Relaxed point defects in YIn15N16 (I-43m)

Each is one defect in a periodic cell, named by the atoms that it adds and removes. Nearby atoms may have rearranged, and its site needn't be the most stable one. Unless it was free, the lattice is the bulk crystal's, which may come from another functional.

One interstitial N atom (In30N33Y2, charge -2, atomic moments summing to 0.8 μB), loosely relaxed in r2SCAN+rVV10:
65
Lattice="0 0 -10.0023 0 10.0023 0 10.0023 0 0" pbc="T T T"
Y 0.03 0.069 -9.996
In 7.468 2.442 -9.95
In 7.503 7.499 -9.99
N 5.999 1.245 -8.759
N 8.76 3.864 -8.766
N 1.242 6.259 -8.764
N 3.739 8.692 -8.765
N 1.501 1.296 -8.713
N 8.734 1.257 -8.726
N 3.755 3.83 -8.749
N 6.247 6.255 -8.748
N 8.732 8.655 -8.711
In 7.47 0.092 -7.51
In 9.994 2.437 -7.517
In 4.927 2.515 -7.49
In 2.461 5.016 -7.514
In 7.512 5.007 -7.507
In 5.01 7.512 -7.515
In 9.996 7.49 -7.486
In 2.57 9.99 -7.475
N 1.238 3.734 -6.264
N 6.279 3.718 -6.28
N 3.719 6.282 -6.292
N 6.257 8.763 -6.262
N 3.751 1.251 -6.185
N 8.747 6.25 -6.231
N 1.257 8.753 -6.243
N 8.764 1.235 -6.059
In 2.467 2.485 -4.987
In 7.504 2.505 -4.963
Y 4.996 4.999 -5.003
In 10.001 4.994 -5.024
In 2.499 7.505 -5.011
In 7.514 7.523 -5.001
In 0.012 9.973 -4.952
In 5.019 10.001 -4.997
N 8.744 3.807 -3.758
N 1.268 6.22 -3.782
N 3.78 8.727 -3.774
N 1.263 1.233 -3.736
N 6.222 1.253 -3.747
N 3.717 3.713 -3.72
N 6.291 6.281 -3.719
N 8.761 8.715 -3.728
In 7.493 0.003 -2.532
In -0.001 2.535 -2.55
In 5 2.488 -2.486
In 2.498 4.993 -2.495
In 7.511 5.01 -2.465
In 0.017 7.46 -2.52
In 5.024 7.511 -2.489
In 2.52 9.972 -2.532
N 8.716 1.313 -1.421
N 3.737 1.235 -1.299
N 1.256 3.754 -1.252
N 3.78 6.228 -1.269
N 8.759 6.264 -1.253
N 1.32 8.662 -1.333
N 6.254 3.738 -1.24
N 6.254 8.762 -1.243
In 2.578 2.537 -0.009
In 0.003 5.014 -0.012
In 5.03 5.009 0
In 2.51 7.461 -0.023
In 4.926 9.976 -0.022

One interstitial Y atom (In30N32Y3, charge +3), loosely relaxed in r2SCAN+rVV10:
65
Lattice="0 0 -10.0023 0 10.0023 0 10.0023 0 0" pbc="T T T"
N 1.371 1.241 -8.761
N 6.257 1.229 -8.777
N 3.699 3.802 -8.792
N 8.774 3.759 -8.771
N 1.247 6.261 -8.776
N 6.192 6.299 -8.789
N 8.755 8.619 -8.758
N 3.742 8.754 -8.775
In 0.383 2.531 -7.482
In 4.7 2.476 -7.528
Y 7.557 2.451 -7.549
In 2.499 5.084 -7.52
In 7.527 5.312 -7.521
In 0.067 7.482 -7.481
In 4.922 7.509 -7.517
In 7.487 9.626 -7.47
In 2.52 9.939 -7.484
N 6.302 3.698 -6.304
N 3.708 6.3 -6.264
N 3.7 1.211 -6.202
N 8.772 1.228 -6.241
N 1.348 3.821 -6.18
N 8.795 6.307 -6.192
N 6.183 8.66 -6.185
N 1.247 8.758 -6.238
In 0.022 5.022 -4.98
Y 4.978 5.016 -4.986
In 2.487 7.521 -4.978
In 0.029 9.972 -4.969
In 4.982 9.983 -4.985
In 2.499 2.482 -4.919
In 7.513 7.505 -4.917
In 7.527 2.48 -4.687
N 1.259 6.252 -3.751
N 3.752 8.75 -3.751
N 1.248 1.226 -3.741
N 6.192 1.212 -3.703
N 3.707 3.738 -3.702
N 8.795 3.811 -3.695
N 6.258 6.293 -3.707
N 8.774 8.753 -3.74
In 0.066 2.521 -2.519
In 4.921 2.484 -2.494
In 2.486 5.025 -2.482
In 7.514 5.083 -2.494
In 0.031 7.491 -2.51
In 4.976 7.517 -2.485
In 7.475 9.938 -2.525
In 2.51 9.971 -2.507
N 8.754 1.244 -1.383
N 6.182 3.816 -1.341
N 3.751 6.251 -1.252
N 1.281 8.721 -1.281
N 3.742 1.226 -1.247
N 1.247 3.764 -1.245
N 8.773 6.262 -1.248
N 6.237 8.755 -1.247
In 7.479 2.523 -0.374
In 2.52 2.518 -0.064
In 7.475 7.478 -0.063
In 0.028 5.033 -0.03
In 4.982 5.018 -0.02
In 2.51 7.495 -0.031
In 4.972 9.974 -0.026
Y 10 9.988 -0.014

One interstitial In atom (In31N32Y2, charge +3), loosely relaxed in r2SCAN+rVV10:
65
Lattice="0 0 -10.0023 0 10.0023 0 10.0023 0 0" pbc="T T T"
N 1.374 1.235 -8.767
N 6.29 1.235 -8.765
N 8.762 3.724 -8.763
N 3.715 3.793 -8.796
N 1.249 6.247 -8.781
N 6.203 6.285 -8.794
N 8.76 8.619 -8.763
N 3.759 8.752 -8.78
In 7.566 2.443 -7.563
In 4.728 2.452 -7.551
In 0.363 2.512 -7.484
In 2.507 5.066 -7.526
In 7.549 5.285 -7.542
In 0.065 7.477 -7.488
In 4.94 7.499 -7.521
In 7.492 9.65 -7.485
In 2.53 9.941 -7.492
N 8.765 1.243 -6.282
N 6.352 3.655 -6.347
N 3.726 6.28 -6.27
N 1.255 8.752 -6.25
N 3.716 1.207 -6.21
N 1.348 3.808 -6.195
N 8.801 6.293 -6.203
N 6.197 8.663 -6.198
In 0.031 5.013 -4.99
Y 5.018 4.97 -5.034
In 2.501 7.506 -4.991
In 0.038 9.964 -4.984
In 4.992 9.975 -4.993
In 2.509 2.478 -4.937
In 7.519 7.497 -4.937
In 7.55 2.46 -4.72
N 1.25 1.222 -3.757
N 1.267 6.244 -3.759
N 3.76 8.742 -3.758
N 8.778 8.752 -3.756
N 6.204 1.209 -3.719
N 3.727 3.733 -3.723
N 8.801 3.8 -3.711
N 6.262 6.272 -3.733
In 0.065 2.515 -2.528
In 4.941 2.481 -2.504
In 2.502 5.013 -2.498
In 7.518 5.067 -2.509
In 0.033 7.482 -2.52
In 4.992 7.502 -2.502
In 7.484 9.942 -2.533
In 2.519 9.969 -2.516
N 8.76 1.24 -1.382
N 3.758 1.224 -1.251
N 1.254 3.754 -1.252
N 6.196 3.806 -1.341
N 3.759 6.245 -1.261
N 8.777 6.245 -1.252
N 1.291 8.71 -1.292
N 6.251 8.747 -1.256
In 7.496 2.524 -0.355
In 2.528 2.512 -0.061
In 7.483 7.469 -0.063
In 0.038 5.019 -0.039
In 4.991 5.01 -0.027
In 2.52 7.487 -0.034
Y 0.007 9.98 -0.022
In 4.987 9.965 -0.039

N in place of one Y atom (In30N33Y, charge +2), loosely relaxed in r2SCAN+rVV10:
64
Lattice="0 0 -10.0023 0 10.0023 0 10.0023 0 0" pbc="T T T"
In 9.997 4.965 -9.992
In 5.03 9.987 -9.991
In 2.517 7.473 -9.905
N 0.363 9.618 -9.619
N 0.953 0.707 -9.024
N 9.258 9.022 -9.017
N 6.28 1.23 -8.774
N 3.688 3.684 -8.782
N 8.753 3.715 -8.769
N 1.237 6.223 -8.751
N 6.298 6.3 -8.784
N 3.765 8.75 -8.75
In 7.559 0.075 -7.532
In 9.912 2.431 -7.531
In 5.006 2.466 -7.544
In 2.484 4.96 -7.504
In 7.515 4.989 -7.538
In 0.079 7.478 -7.475
In 5.031 7.506 -7.501
In 2.523 9.904 -7.466
N 3.694 1.251 -6.297
N 1.204 3.685 -6.3
N 6.273 3.714 -6.324
N 3.695 6.297 -6.29
N 8.738 6.303 -6.304
N 6.3 8.788 -6.3
N 8.769 1.22 -6.216
N 1.241 8.748 -6.223
In 4.972 0.007 -5.014
In 2.448 2.47 -4.985
In 7.488 2.498 -5.002
Y 4.984 4.987 -5.006
In 9.981 5.022 -5.021
In 2.486 7.506 -4.953
In 7.51 7.539 -4.988
In 0 9.985 -4.959
N 6.199 1.257 -3.786
N 8.73 3.796 -3.796
N 1.217 1.232 -3.711
N 3.668 3.715 -3.713
N 1.205 6.298 -3.684
N 6.261 6.318 -3.725
N 3.688 8.786 -3.682
N 8.752 8.767 -3.714
In 7.509 0.06 -2.484
In 4.984 2.498 -2.494
In 9.925 2.494 -2.489
In 2.453 4.988 -2.469
In 7.48 5.004 -2.503
In 5.003 7.539 -2.473
In 2.456 0.076 -2.43
In 9.911 7.529 -2.431
N 8.67 1.329 -1.326
N 6.193 3.791 -1.251
N 3.765 1.221 -1.214
N 1.218 3.715 -1.232
N 8.758 6.216 -1.225
N 3.689 6.301 -1.245
N 6.278 8.77 -1.237
N 0.959 9.024 -0.71
In 2.451 2.43 -0.07
In 7.505 2.489 -0.064
In 7.558 7.535 -0.072
In 4.969 5.019 -0.003

N in place of one Y atom (In30N33Y, charge -2), loosely relaxed in r2SCAN+rVV10:
64
Lattice="0 0 -10.0023 0 10.0023 0 10.0023 0 0" pbc="T T T"
In 2.472 2.5 -9.963
In 0.008 4.969 -9.997
In 4.994 5.039 -9.995
In 5 10 -10.001
In 2.488 7.452 -9.892
N 9.194 8.703 -9.136
N 6.284 1.231 -8.786
N 3.737 8.765 -8.755
N 1.326 1.338 -8.678
N 3.809 3.759 -8.745
N 8.754 3.764 -8.747
N 1.294 6.131 -8.711
N 6.285 6.299 -8.749
In 7.634 0.016 -7.635
In 2.48 0.058 -7.526
In 0.042 2.499 -7.529
In 5.037 2.462 -7.517
In 2.55 4.937 -7.455
In 7.532 5.008 -7.513
In 0.117 7.453 -7.515
In 5.016 7.555 -7.505
N 8.784 1.227 -6.285
N 6.301 3.726 -6.298
N 3.742 6.314 -6.264
N 8.769 6.312 -6.286
N 1.257 8.765 -6.266
N 6.322 8.802 -6.322
N 3.772 1.255 -6.234
N 1.262 3.76 -6.193
In 2.49 2.461 -4.967
In 7.528 2.47 -5.024
In 0.011 5.041 -5.011
Y 5.009 4.992 -4.997
In 2.507 7.557 -4.986
In 7.515 7.556 -5.014
In 0.004 9.998 -5.005
In 5 9.997 -5.005
N 6.217 1.261 -3.789
N 8.751 3.797 -3.819
N 1.22 1.228 -3.723
N 3.709 3.726 -3.703
N 1.257 6.303 -3.721
N 6.276 6.328 -3.728
N 3.691 8.803 -3.676
N 8.754 8.773 -3.734
In 7.517 0.066 -2.488
In 4.981 2.469 -2.476
In 9.975 2.529 -2.495
In 2.493 5.01 -2.474
In 7.474 4.964 -2.53
In 9.911 7.457 -2.514
In 4.996 7.556 -2.484
In 2.371 0.016 -2.369
N 8.591 1.456 -1.417
N 1.256 3.765 -1.254
N 6.188 3.796 -1.253
N 8.74 6.187 -1.264
N 3.717 1.229 -1.219
N 3.721 6.311 -1.236
N 6.275 8.774 -1.244
N 0.863 8.7 -0.817
In 7.494 7.457 -0.088
N 9.894 9.346 -0.111
In 7.515 2.529 -0.032

N in place of one Y atom (In30N33Y, charge +3, atomic moments summing to 0.7 μB), loosely relaxed in r2SCAN+rVV10:
64
Lattice="0 0 -10.0023 0 10.0023 0 10.0023 0 0" pbc="T T T"
In 7.443 2.55 -9.983
In 0.001 4.967 -9.985
In 4.969 5.02 -9.995
In 5.031 9.979 -9.986
In 2.516 7.475 -9.907
N 0.349 9.635 -9.633
N 0.94 0.726 -9.04
N 9.248 9.039 -9.031
N 6.284 1.218 -8.762
N 3.698 3.682 -8.775
N 8.766 3.713 -8.757
N 1.239 6.227 -8.751
N 6.3 6.294 -8.776
N 3.763 8.75 -8.752
In 7.561 0.064 -7.513
In 9.922 2.43 -7.514
In 5 2.46 -7.527
In 2.488 4.962 -7.503
In 7.519 4.994 -7.523
In 0.083 7.477 -7.473
In 5.028 7.504 -7.499
In 2.52 9.903 -7.47
N 3.698 1.238 -6.291
N 1.212 3.683 -6.293
N 6.278 3.708 -6.32
N 3.697 6.296 -6.289
N 8.75 6.296 -6.296
N 6.301 8.779 -6.293
N 8.774 1.216 -6.209
N 1.242 8.748 -6.224
In 2.462 2.465 -4.989
In 7.493 2.496 -5.009
Y 4.984 4.985 -5.005
In 9.994 5.023 -5.021
In 2.489 7.503 -4.955
In 7.514 7.523 -4.992
In 0.005 9.98 -4.961
In 4.969 9.995 -5.016
N 6.202 1.258 -3.785
N 8.733 3.788 -3.787
N 1.227 1.219 -3.707
N 3.67 3.71 -3.707
N 1.211 6.293 -3.681
N 6.267 6.311 -3.72
N 3.696 8.778 -3.679
N 8.762 8.756 -3.714
In 4.979 2.498 -2.492
In 0.002 2.551 -2.549
In 2.463 4.99 -2.464
In 7.486 5.013 -2.499
In 4.997 7.52 -2.469
In 7.439 9.982 -2.55
In 2.476 0.068 -2.427
In 9.919 7.517 -2.428
N 8.504 1.481 -1.483
N 6.203 3.787 -1.252
N 3.777 1.217 -1.21
N 1.227 3.71 -1.218
N 8.765 6.212 -1.219
N 3.694 6.292 -1.236
N 6.279 8.755 -1.226
N 0.943 9.045 -0.731
In 2.471 2.428 -0.06
In 7.561 7.52 -0.06

N in place of one Y atom (In30N33Y, charge -1, atomic moments summing to 0.7 μB), loosely relaxed in r2SCAN+rVV10:
64
Lattice="0 0 -10.0023 0 10.0023 0 10.0023 0 0" pbc="T T T"
In 2.472 2.503 -9.959
In 0.004 4.966 -10
In 4.997 5.037 -9.995
In 5 9.993 -10
In 2.481 7.457 -9.899
N 9.176 8.739 -9.141
N 6.285 1.228 -8.792
N 6.288 6.301 -8.75
N 3.738 8.762 -8.755
N 1.321 1.334 -8.684
N 3.809 3.761 -8.742
N 8.753 3.757 -8.748
N 1.286 6.137 -8.72
In 7.626 0.039 -7.625
In 2.476 0.051 -7.53
In 0.046 2.502 -7.53
In 5.035 2.46 -7.519
In 2.544 4.947 -7.46
In 7.533 5.006 -7.515
In 0.111 7.458 -7.523
In 5.016 7.552 -7.509
N 8.793 1.227 -6.282
N 6.305 3.719 -6.3
N 3.74 6.322 -6.265
N 8.769 6.31 -6.288
N 1.257 8.762 -6.264
N 6.326 8.806 -6.324
N 3.768 1.251 -6.238
N 1.263 3.762 -6.195
In 5.001 0.005 -5.002
In 2.489 2.462 -4.971
In 7.53 2.469 -5.023
In 0.009 5.039 -5.008
Y 5.005 4.988 -5.002
In 7.517 7.549 -5.018
In 2.501 7.553 -4.985
In 0.006 9.99 -5.004
N 6.23 1.257 -3.775
N 8.749 3.79 -3.811
N 1.214 1.229 -3.722
N 3.71 3.719 -3.699
N 1.255 6.303 -3.716
N 6.271 6.33 -3.733
N 3.685 8.807 -3.671
N 8.756 8.767 -3.735
In 7.522 0.051 -2.484
In 4.984 2.469 -2.474
In 9.97 2.527 -2.488
In 2.492 5.006 -2.473
In 7.471 4.968 -2.533
In 4.991 7.549 -2.483
In 9.912 7.456 -2.506
In 2.38 0.042 -2.377
N 8.629 1.408 -1.38
N 1.255 3.759 -1.254
N 6.197 3.788 -1.254
N 8.737 6.183 -1.265
N 3.722 1.23 -1.211
N 3.72 6.307 -1.235
N 6.274 8.769 -1.245
N 0.86 8.737 -0.833
In 7.501 7.457 -0.089
N 9.886 9.374 -0.119
In 7.522 2.524 -0.036

N in place of one In atom (In29N33Y2, charge +2), loosely relaxed in r2SCAN+rVV10:
64
Lattice="0 0 -10.0023 0 10.0023 0 10.0023 0 0" pbc="T T T"
Y 0.113 0.143 -9.955
In 5.014 9.973 -9.93
N 2.927 2.169 -9.607
N 1.861 1.601 -9.047
N 3.54 3.277 -9.025
N 6.279 1.214 -8.761
N 8.761 3.734 -8.781
N 1.211 6.21 -8.792
N 6.162 6.171 -8.788
N 3.728 8.724 -8.78
N 8.752 8.754 -8.783
In 2.409 4.932 -7.586
In 5.054 2.386 -7.487
In 0.023 2.636 -7.479
In 7.491 4.981 -7.54
In 4.982 7.466 -7.515
In 9.972 7.469 -7.536
In 7.516 9.956 -7.491
In 2.627 9.96 -7.447
N 8.8 1.26 -6.313
N 6.237 3.708 -6.325
N 3.65 6.235 -6.349
N 8.715 6.244 -6.278
N 6.21 8.747 -6.252
N 1.219 8.803 -6.333
N 3.76 1.251 -6.218
N 1.277 3.754 -6.206
In 9.992 0.001 -5.004
In 7.477 2.479 -5.018
Y 4.941 4.974 -5.002
In 9.968 5.024 -4.994
In 2.45 7.528 -5.03
In 7.489 7.502 -4.995
In 2.48 2.464 -4.947
In 5 9.983 -4.945
N 8.69 3.76 -3.8
N 1.225 6.286 -3.781
N 8.725 8.776 -3.771
N 1.214 1.24 -3.728
N 6.177 1.278 -3.687
N 3.686 3.69 -3.666
N 6.226 6.291 -3.733
N 3.69 8.799 -3.692
In 7.485 0.007 -2.495
In 9.969 2.553 -2.506
In 2.385 4.956 -2.466
In 7.49 5.026 -2.51
In 4.96 7.497 -2.477
In 9.969 7.516 -2.51
In 2.412 0.04 -2.432
In 4.937 2.548 -2.396
N 8.743 1.242 -1.271
N 1.179 3.737 -1.272
N 3.708 6.207 -1.258
N 8.699 6.29 -1.257
N 6.183 8.79 -1.251
N 6.267 3.741 -1.237
N 1.227 8.745 -1.226
N 3.519 1.562 -0.718
In 4.929 4.915 -0.075
In 9.986 4.974 -0.09
In 7.51 2.482 -0.017
In 2.472 7.453 -0.018
In 7.452 7.501 -0.001

N in place of one In atom (In29N33Y2, charge +4), loosely relaxed in r2SCAN+rVV10:
64
Lattice="0 0 -10.0023 0 10.0023 0 10.0023 0 0" pbc="T T T"
Y 0.119 0.125 -9.989
N 2.514 2.519 -8.942
N 6.257 1.197 -8.8
N 1.673 1.682 -8.793
N 3.352 3.366 -8.842
N 8.728 3.732 -8.788
N 6.226 6.231 -8.79
N 1.192 6.262 -8.801
N 3.73 8.733 -8.789
N 8.778 8.783 -8.802
In 7.484 5.009 -7.548
In 5.004 7.489 -7.547
In 9.938 7.506 -7.533
In 7.502 9.945 -7.533
In 5.175 2.293 -7.384
In 2.288 5.181 -7.383
In 9.802 2.693 -7.313
In 2.687 9.805 -7.315
N 8.74 1.208 -6.282
N 6.287 3.707 -6.317
N 8.723 6.243 -6.276
N 3.7 6.297 -6.316
N 1.201 8.745 -6.282
N 6.237 8.731 -6.276
N 3.757 1.24 -6.219
N 1.236 3.765 -6.218
In 2.471 2.477 -4.965
In 7.485 2.457 -4.986
Y 4.983 4.991 -5.017
In 9.943 5.042 -4.957
In 2.45 7.492 -4.984
In 7.497 7.504 -4.995
In 5.035 9.95 -4.958
In 9.975 9.981 -5.004
N 1.211 1.219 -3.787
N 6.238 1.234 -3.755
N 8.713 3.739 -3.786
N 1.226 6.247 -3.753
N 3.731 8.723 -3.785
N 8.739 8.747 -3.76
N 3.706 3.712 -3.733
N 6.27 6.28 -3.715
In 4.941 2.468 -2.495
In 9.977 2.48 -2.547
In 2.463 4.95 -2.498
In 7.516 5.002 -2.518
In 4.993 7.526 -2.517
In 9.983 7.499 -2.503
In 2.471 9.985 -2.547
In 7.491 9.993 -2.506
N 3.799 1.113 -1.365
N 1.108 3.808 -1.367
N 8.742 1.239 -1.277
N 6.241 3.712 -1.283
N 3.709 6.246 -1.283
N 8.736 6.243 -1.255
N 1.234 8.748 -1.277
N 6.239 8.744 -1.257
In 5.128 5.133 -0.223
In 7.484 2.473 -0.042
In 9.989 4.969 -0.02
In 2.469 7.49 -0.042
In 7.52 7.527 -0.012
In 4.964 9.995 -0.022

N in place of one In atom (In29N33Y2, charge -2), loosely relaxed in r2SCAN+rVV10:
64
Lattice="0 0 -10.0023 0 10.0023 0 10.0023 0 0" pbc="T T T"
Y 0.034 0.042 -9.96
In 4.986 0.008 -9.976
N 1.728 1.624 -9.972
In 7.492 2.498 -9.966
In 0.005 4.984 -9.975
In 2.491 7.496 -9.967
In 4.958 4.959 -9.942
In 7.49 7.498 -9.94
N 6.261 1.219 -8.722
N 8.823 3.667 -8.697
N 1.215 6.266 -8.722
N 6.248 6.254 -8.705
N 8.736 8.746 -8.684
N 3.665 8.832 -8.703
N 3.862 3.863 -8.561
In 4.98 2.477 -7.501
In 2.475 4.984 -7.506
In 7.519 4.953 -7.499
In 4.949 7.527 -7.502
In 2.375 0.124 -7.438
In 0.125 2.379 -7.441
In 9.981 7.49 -7.448
In 7.487 9.99 -7.444
N 6.3 3.694 -6.265
N 3.69 6.313 -6.27
N 3.742 1.244 -6.192
N 8.753 1.211 -6.2
N 1.244 3.747 -6.194
N 8.727 6.231 -6.225
N 6.227 8.733 -6.225
N 1.205 8.755 -6.203
In 7.516 2.485 -5.008
Y 4.985 4.994 -5.028
In 9.988 4.999 -4.964
In 2.479 7.519 -5.007
In 7.494 7.499 -4.966
In 4.996 9.99 -4.964
In 2.484 2.488 -4.926
In 9.977 9.981 -4.939
N 6.277 1.245 -3.774
N 8.694 3.764 -3.764
N 1.243 6.282 -3.775
N 3.762 8.698 -3.76
N 1.224 1.225 -3.705
N 3.731 3.739 -3.689
N 6.263 6.267 -3.697
N 8.732 8.734 -3.698
In 5.027 2.497 -2.48
In 9.963 2.536 -2.505
In 2.482 5.021 -2.466
In 9.995 7.453 -2.475
In 2.528 9.96 -2.508
In 7.455 9.999 -2.477
In 7.516 5.019 -2.449
In 5.013 7.511 -2.448
N 3.969 1.045 -1.452
N 1.022 3.98 -1.454
N 1.249 8.723 -1.251
N 8.718 1.255 -1.25
N 6.261 3.761 -1.211
N 3.756 6.261 -1.207
N 8.723 6.277 -1.186
N 6.266 8.732 -1.192
N 2.502 2.355 -0.421

N in place of one In atom (In29N33Y2, charge +3, atomic moments summing to 0.7 μB), loosely relaxed in r2SCAN+rVV10:
64
Lattice="0 0 -10.0023 0 10.0023 0 10.0023 0 0" pbc="T T T"
In 7.447 7.5 -9.992
Y 0.112 0.107 -9.938
In 5.009 9.975 -9.934
N 2.906 2.188 -9.628
N 1.841 1.609 -9.057
N 3.522 3.29 -9.045
N 6.273 1.214 -8.766
N 8.769 3.718 -8.766
N 1.229 6.212 -8.772
N 6.172 6.17 -8.777
N 3.729 8.732 -8.776
N 8.747 8.738 -8.771
In 2.421 4.932 -7.561
In 5.049 2.384 -7.493
In 0.026 2.621 -7.456
In 7.492 4.977 -7.527
In 4.985 7.471 -7.513
In 9.974 7.472 -7.516
In 7.508 9.952 -7.49
In 2.629 9.967 -7.445
N 8.797 1.249 -6.307
N 6.245 3.695 -6.328
N 3.661 6.235 -6.341
N 8.719 6.24 -6.27
N 1.229 8.8 -6.329
N 3.759 1.257 -6.217
N 1.282 3.75 -6.197
N 6.209 8.746 -6.248
In 7.471 2.464 -5.022
Y 4.958 4.967 -5.007
In 9.971 5.021 -4.998
In 2.465 7.532 -5.035
In 7.488 7.503 -4.994
In 9.993 9.989 -5.009
In 2.485 2.462 -4.943
In 5.001 9.984 -4.946
N 8.693 3.757 -3.798
N 1.224 6.287 -3.782
N 8.729 8.771 -3.767
N 1.228 1.222 -3.728
N 6.183 1.271 -3.681
N 3.697 3.68 -3.657
N 6.232 6.287 -3.729
N 3.698 8.793 -3.691
In 9.906 2.464 -2.57
In 2.473 5.03 -2.529
In 7.487 5.024 -2.511
In 4.975 7.501 -2.477
In 9.971 7.518 -2.51
In 7.482 9.994 -2.492
In 2.417 0.013 -2.431
In 4.956 2.541 -2.388
N 1.007 3.917 -1.456
N 8.749 1.224 -1.255
N 8.705 6.285 -1.257
N 6.285 3.737 -1.231
N 3.727 6.212 -1.239
N 1.232 8.727 -1.222
N 6.188 8.785 -1.242
N 3.496 1.578 -0.744
In 4.958 4.918 -0.067
In 7.513 2.474 -0.009
In 9.93 5.038 -0.001
In 2.482 7.455 -0.005

N in place of one In atom (In29N33Y2, charge -1, atomic moments summing to 0.7 μB), loosely relaxed in r2SCAN+rVV10:
64
Lattice="0 0 -10.0023 0 10.0023 0 10.0023 0 0" pbc="T T T"
In 4.972 0.027 -9.966
In 7.486 2.491 -9.961
In 2.493 7.496 -9.961
Y 0.034 0.031 -9.941
In 4.963 4.951 -9.931
In 9.976 5.008 -9.912
In 7.489 7.492 -9.94
N 6.263 1.219 -8.715
N 8.837 3.645 -8.69
N 6.249 6.246 -8.705
N 1.231 6.254 -8.712
N 8.741 8.729 -8.682
N 3.654 8.841 -8.703
N 3.821 3.812 -8.607
In 2.371 0.136 -7.453
In 4.976 2.473 -7.5
In 2.494 4.974 -7.492
In 7.523 4.951 -7.498
In 4.955 7.537 -7.506
In 0.147 2.365 -7.448
In 9.989 7.487 -7.439
In 7.49 9.983 -7.446
N 6.307 3.69 -6.271
N 3.702 6.31 -6.269
N 3.74 1.235 -6.195
N 8.776 1.209 -6.213
N 1.248 3.737 -6.197
N 8.733 6.225 -6.222
N 6.231 8.732 -6.222
N 1.219 8.76 -6.21
In 7.522 2.477 -5.02
Y 5.001 4.993 -5.028
In 9.996 4.995 -4.975
In 2.491 7.523 -5.008
In 7.497 7.496 -4.968
In 4.998 9.99 -4.964
In 2.49 2.481 -4.933
In 9.981 9.967 -4.94
N 6.284 1.245 -3.77
N 8.709 3.764 -3.754
N 1.246 6.268 -3.758
N 1.235 1.215 -3.705
N 3.738 3.728 -3.69
N 6.268 6.267 -3.687
N 3.764 8.703 -3.745
N 8.732 8.729 -3.691
In 5.041 2.496 -2.476
In 9.919 2.461 -2.547
In 2.546 5.054 -2.504
In 0 7.469 -2.469
In 2.539 9.967 -2.49
In 7.446 9.987 -2.47
In 7.511 5.016 -2.448
In 5.02 7.515 -2.441
N 0.97 4.022 -1.515
N 3.928 1.109 -1.406
N 8.718 1.242 -1.238
N 6.267 3.762 -1.204
N 3.761 6.256 -1.195
N 8.75 6.253 -1.184
N 1.255 8.731 -1.239
N 6.256 8.738 -1.172
N 2.425 2.422 -0.476
N 1.65 1.718 -0.023

Y in place of one N atom (In30N31Y3, charge +2), loosely relaxed in r2SCAN+rVV10:
64
Lattice="0 0 -10.0023 0 10.0023 0 10.0023 0 0" pbc="T T T"
In 7.705 2.556 -10.001
In 9.954 5.098 -9.995
In 5.066 5.504 -9.976
In 2.429 7.509 -9.998
In 7.57 7.557 -9.993
In 1.998 2.618 -9.925
Y 4.769 2.66 -9.827
N 1.109 1.197 -8.657
N 6.174 1.314 -8.747
N 8.786 3.802 -8.708
N 1.254 6.234 -8.745
N 3.698 8.728 -8.73
N 8.724 8.733 -8.66
N 6.351 6.412 -8.645
In 2.619 4.884 -7.664
In 2.465 0.01 -7.496
In 7.54 5.042 -7.471
In 0.024 7.478 -7.46
In 7.496 9.99 -7.46
In 9.97 2.524 -7.406
In 4.964 7.56 -7.429
In 5.133 2.453 -7.003
N 1.288 3.78 -6.283
N 3.675 6.271 -6.337
N 1.241 8.768 -6.25
N 3.698 1.2 -6.17
N 8.737 1.231 -6.224
N 8.767 6.266 -6.22
N 6.25 8.767 -6.219
N 6.405 3.812 -6.124
In 2.406 2.499 -4.982
In 0.031 5.023 -5.02
Y 4.958 5.079 -4.986
In 2.457 7.493 -5.039
In 7.536 7.516 -4.983
In 4.985 9.929 -4.967
In 9.999 9.972 -5.001
In 7.603 2.487 -4.937
N 6.255 1.226 -3.81
N 8.743 3.819 -3.753
N 1.262 6.244 -3.765
N 3.711 8.744 -3.76
N 1.217 1.231 -3.739
N 3.661 3.745 -3.749
N 6.282 6.309 -3.703
N 8.754 8.765 -3.737
In 4.96 2.465 -2.727
In 9.945 2.509 -2.582
In 0.009 7.479 -2.55
In 2.444 4.993 -2.479
In 7.503 5.037 -2.493
In 5 7.55 -2.548
In 2.485 9.998 -2.513
In 7.477 9.996 -2.536
N 8.695 1.282 -1.323
N 1.049 3.833 -1.343
N 3.702 6.326 -1.304
N 8.724 6.293 -1.26
N 1.271 8.719 -1.307
N 6.274 8.727 -1.267
N 3.761 1.27 -1.219
N 6.138 3.769 -1.176
In 4.975 9.775 -0.014
Y 9.941 9.943 -0.035

Y in place of one N atom (In30N31Y3, charge +4), loosely relaxed in r2SCAN+rVV10:
64
Lattice="0 0 -10.0023 0 10.0023 0 10.0023 0 0" pbc="T T T"
Y 0.054 0.054 -9.949
N 6.308 1.185 -8.818
N 3.714 3.716 -8.754
N 8.657 3.805 -8.833
N 6.246 6.247 -8.791
N 1.185 6.309 -8.818
N 3.805 8.655 -8.833
N 8.742 8.742 -8.772
Y 2.432 2.432 -7.571
In 5.314 2.474 -7.529
In 7.486 5.081 -7.522
In 2.474 5.316 -7.529
In 5.082 7.487 -7.521
In 9.909 7.473 -7.515
In 7.475 9.91 -7.515
In 9.535 2.609 -7.395
In 2.607 9.533 -7.397
N 3.714 1.249 -6.288
N 1.253 3.717 -6.286
N 6.36 3.74 -6.263
N 3.74 6.363 -6.263
N 8.658 1.171 -6.199
N 8.737 6.237 -6.238
N 1.171 8.655 -6.2
N 6.239 8.738 -6.238
Y 4.994 4.996 -5.008
In 9.972 5.022 -4.981
In 7.506 7.506 -4.969
In 5.021 9.972 -4.982
In 9.975 9.974 -4.987
In 7.486 2.481 -4.922
In 2.481 7.486 -4.922
In 2.475 2.474 -4.688
N 6.247 1.212 -3.757
N 8.736 3.764 -3.765
N 1.212 6.247 -3.756
N 3.764 8.737 -3.765
N 8.749 8.749 -3.751
N 1.185 1.185 -3.694
N 6.27 6.272 -3.731
N 3.74 3.74 -3.64
In 5.082 2.481 -2.516
In 9.909 2.488 -2.529
In 7.506 5.035 -2.497
In 2.481 5.081 -2.517
In 5.033 7.507 -2.496
In 9.967 7.501 -2.502
In 2.488 9.91 -2.529
In 7.501 9.967 -2.503
N 3.804 1.17 -1.348
N 8.742 1.231 -1.261
N 1.171 3.804 -1.348
N 6.239 3.765 -1.266
N 3.764 6.239 -1.266
N 8.749 6.252 -1.254
N 1.231 8.742 -1.261
N 6.252 8.749 -1.254
In 2.605 2.605 -0.469
In 7.474 2.489 -0.093
In 2.488 7.474 -0.093
In 5.021 5.021 -0.031
In 9.975 5.016 -0.029
In 7.501 7.501 -0.036
In 5.016 9.975 -0.029
